Relaxed structures from a DFT study of these cases:
- rutile TiO2 with 5 Ge for Ti in 8 formula units; one quasi-random cell, stress-free
- anatase TiO2 with 5 Ge for Ti in 8 formula units; one quasi-random cell, stress-free
- α-PbO2-type TiO2 with 5 Ge for Ti in 8 formula units; one quasi-random cell, stress-free
- brookite TiO2 with 5 Ge for Ti in 8 formula units; one quasi-random cell, stress-free
- rutile GeO2; stress-free

They can include metastable forms, forms that only their symmetry keeps from distorting, and reference structures, such as a clean host or a free molecule. Many lattices were held, and may come from another functional. Learned potentials proposed many of the starting structures, and made any amorphous part.

A crystal, started in the rutile structure (Ge5Ti3O16), relaxed in PBEsol with the lattice free:
{"group": "Immm", "cell": {"a": 6.347, "b": 6.359, "c": 11.648}, "sites": [["Ge", "2d", 0, 0.5, 0], ["Ge", "4i", 0, 0, 0.375], ["Ge", "4j", 0, 0.5, 0.2467], ["O", "4e", 0.1952, 0, 0], ["O", "4f", 0.1915, 0, 0.5], ["O", "8l", 0, 0.3047, 0.3708], ["O", "8l", 0, 0.3085, 0.1225], ["O", "8m", 0.197, 0, 0.2531], ["Ti", "2b", 0, 0.5, 0.5], ["Ti", "4i", 0, 0, 0.1247]]}

A crystal, started in the rutile structure (Ge5Ti3O16), relaxed in r2SCAN+rVV10 with the lattice free:
{"group": "Immm", "cell": {"a": 6.322, "b": 6.335, "c": 11.637}, "sites": [["Ge", "2d", 0, 0.5, 0], ["Ge", "4i", 0, 0, 0.3751], ["Ge", "4j", 0, 0.5, 0.2468], ["O", "4e", 0.1956, 0, 0], ["O", "4f", 0.1921, 0, 0.5], ["O", "8l", 0, 0.3037, 0.3704], ["O", "8l", 0, 0.3087, 0.1226], ["O", "8m", 0.1979, 0, 0.2537], ["Ti", "2b", 0, 0.5, 0.5], ["Ti", "4i", 0, 0, 0.1254]]}

A crystal, started in the rutile structure (Ge5Ti3O16), relaxed in LDA with the lattice free:
{"group": "Immm", "cell": {"a": 6.287, "b": 6.299, "c": 11.575}, "sites": [["Ge", "2d", 0, 0.5, 0], ["Ge", "4i", 0, 0, 0.375], ["Ge", "4j", 0, 0.5, 0.2468], ["O", "4e", 0.1955, 0, 0], ["O", "4f", 0.1921, 0, 0.5], ["O", "8l", 0, 0.304, 0.3708], ["O", "8l", 0, 0.3081, 0.1226], ["O", "8m", 0.1977, 0, 0.2532], ["Ti", "2b", 0, 0.5, 0.5], ["Ti", "4i", 0, 0, 0.1248]]}

A crystal, started in the columbite structure (5 Ge, 16 O and 3 Ti atoms), relaxed in PBEsol with the lattice free:
24
Lattice="-0.0049 0.0019 4.8208 4.4139 5.3932 -0.0024 -4.4253 5.4026 0.0067" pbc="T T T"
O -1.174 2.046 0.383
O -1.023 4.745 0.392
O 3.433 4.742 0.358
O -1.221 7.453 0.393
Ge -0.002 0.801 1.199
Ge -2.172 3.539 1.215
Ti 2.153 3.611 1.203
Ti -0.015 6.338 1.2
O 1.161 2.025 1.987
O -3.378 4.754 2.042
O 0.995 4.729 2.075
O 1.254 7.462 2.06
O -1.17 3.282 2.798
O -1.011 5.966 2.812
O 3.406 5.955 2.778
O -1.156 8.692 2.816
Ge -0.031 4.526 3.631
Ti -2.248 7.214 3.592
Ge 2.25 7.201 3.625
Ge 0.023 9.889 3.619
O 1.142 3.315 4.414
O 1.04 5.975 4.428
O -3.424 5.973 4.457
O 1.192 8.652 4.469

A crystal, started in the columbite structure (5 Ge, 16 O and 3 Ti atoms), loosely relaxed in r2SCAN+rVV10 with the lattice free:
24
Lattice="-0.0067 0.0016 4.8126 4.4027 5.3813 -0.0044 -4.4094 5.387 0.008" pbc="T T T"
O -1.172 2.036 0.387
O -1.02 4.725 0.39
O 3.426 4.737 0.355
O -1.209 7.436 0.393
Ge -0.005 0.797 1.199
Ge -2.166 3.526 1.214
Ti 2.152 3.604 1.2
Ti -0.006 6.316 1.197
O 1.152 2.017 1.98
O -3.369 4.737 2.037
O 0.995 4.72 2.074
O 1.253 7.448 2.055
O -1.168 3.277 2.796
O -1.009 5.946 2.812
O 3.398 5.948 2.775
O -1.146 8.672 2.813
Ge -0.032 4.514 3.624
Ti -2.243 7.187 3.587
Ge 2.246 7.188 3.618
Ge 0.026 9.867 3.611
O 1.133 3.308 4.403
O 1.043 5.962 4.413
O -3.414 5.951 4.452
O 1.193 8.637 4.456

A crystal, started in the columbite structure (5 Ge, 16 O and 3 Ti atoms), loosely relaxed in LDA with the lattice free:
24
Lattice="-0.0045 0.0019 4.7863 4.3779 5.3463 -0.0021 -4.3865 5.3534 0.0063" pbc="T T T"
O -1.164 2.027 0.383
O -1.014 4.703 0.391
O 3.405 4.703 0.355
O -1.209 7.391 0.389
Ge -0.002 0.794 1.191
Ge -2.153 3.506 1.207
Ti 2.138 3.577 1.195
Ti -0.011 6.279 1.193
O 1.148 2.01 1.971
O -3.349 4.71 2.024
O 1.246 7.398 2.044
O 0.988 4.691 2.061
O -1.159 3.252 2.781
O -1.004 5.909 2.792
O 3.38 5.903 2.762
O -1.141 8.615 2.795
Ge -0.032 4.486 3.606
Ge 2.234 7.136 3.601
Ti -2.228 7.152 3.566
Ge 0.028 9.801 3.592
O 1.13 3.284 4.382
O -3.391 5.917 4.424
O 1.034 5.921 4.394
O 1.185 8.575 4.434

A crystal, started in the brookite structure (5 Ge, 16 O and 3 Ti atoms), relaxed in PBEsol with the lattice free:
24
Lattice="-0.0091 -0.0093 5.0777 0.0132 5.341 -0.01 -8.9619 -0.0222 0.0163" pbc="T T T"
O -6.846 2.023 0.194
O -6.555 4.689 0.186
Ti -3.32 2.063 0.711
Ti -1.121 4.758 0.724
O -8.812 0.805 0.895
O -4.606 3.451 0.877
O -0.043 3.443 1.603
O -4.403 0.729 1.665
Ge -7.763 2.044 1.868
Ge -5.636 4.708 1.867
O -2.431 1.997 2.405
O -2.084 4.715 2.359
O -6.85 0.564 2.73
O -6.564 3.241 2.725
Ge -3.379 0.532 3.232
Ti -1.112 3.228 3.272
O -8.794 1.794 3.434
O -4.586 4.433 3.416
O -0.036 4.539 4.138
O -4.44 1.785 4.192
Ge -7.766 0.539 4.411
Ge -5.644 3.201 4.395
O -2.463 0.534 4.843
O -2.024 3.214 4.914

A crystal, started in the brookite structure (5 Ge, 16 O and 3 Ti atoms), loosely relaxed in r2SCAN+rVV10 with the lattice free:
24
Lattice="-0.0071 -0.0105 5.0597 0.0119 5.3277 -0.0111 -8.9353 -0.02 0.0129" pbc="T T T"
O -6.822 2.022 0.191
O -6.537 4.682 0.184
Ti -3.318 2.059 0.703
Ti -1.116 4.755 0.718
O -8.782 0.812 0.896
O -4.598 3.447 0.879
O -0.032 3.436 1.595
O -4.397 0.725 1.651
Ge -7.735 2.042 1.861
Ge -5.624 4.698 1.86
O -2.09 4.697 2.349
O -2.417 1.98 2.393
O -6.828 0.562 2.719
O -6.543 3.232 2.715
Ge -3.369 0.526 3.214
Ti -1.108 3.209 3.255
O -8.763 1.785 3.426
O -4.576 4.43 3.411
O -0.027 4.526 4.119
O -4.43 1.784 4.157
Ge -7.737 0.538 4.395
Ge -5.628 3.195 4.378
O -2.449 0.534 4.818
O -2.024 3.209 4.896

A crystal, started in the brookite structure (5 Ge, 16 O and 3 Ti atoms), loosely relaxed in LDA with the lattice free:
24
Lattice="-0.0074 -0.0095 5.0367 0.0136 5.2948 -0.0102 -8.8877 -0.0228 0.0134" pbc="T T T"
O -6.786 2.005 0.187
O -6.502 4.647 0.179
Ti -3.29 2.048 0.708
Ti -1.114 4.723 0.718
O -8.737 0.799 0.89
O -4.568 3.422 0.87
O -4.367 0.723 1.647
O -0.04 3.414 1.587
Ge -7.696 2.028 1.849
Ge -5.591 4.669 1.846
O -2.071 4.675 2.343
O -2.408 1.977 2.39
O -6.79 0.56 2.703
O -6.51 3.212 2.698
Ge -3.351 0.523 3.206
Ti -1.102 3.198 3.244
O -8.718 1.777 3.408
O -4.549 4.394 3.389
O -0.032 4.5 4.101
O -4.401 1.766 4.153
Ge -7.698 0.532 4.371
Ge -5.597 3.169 4.354
O -2.439 0.526 4.806
O -2.007 3.185 4.877
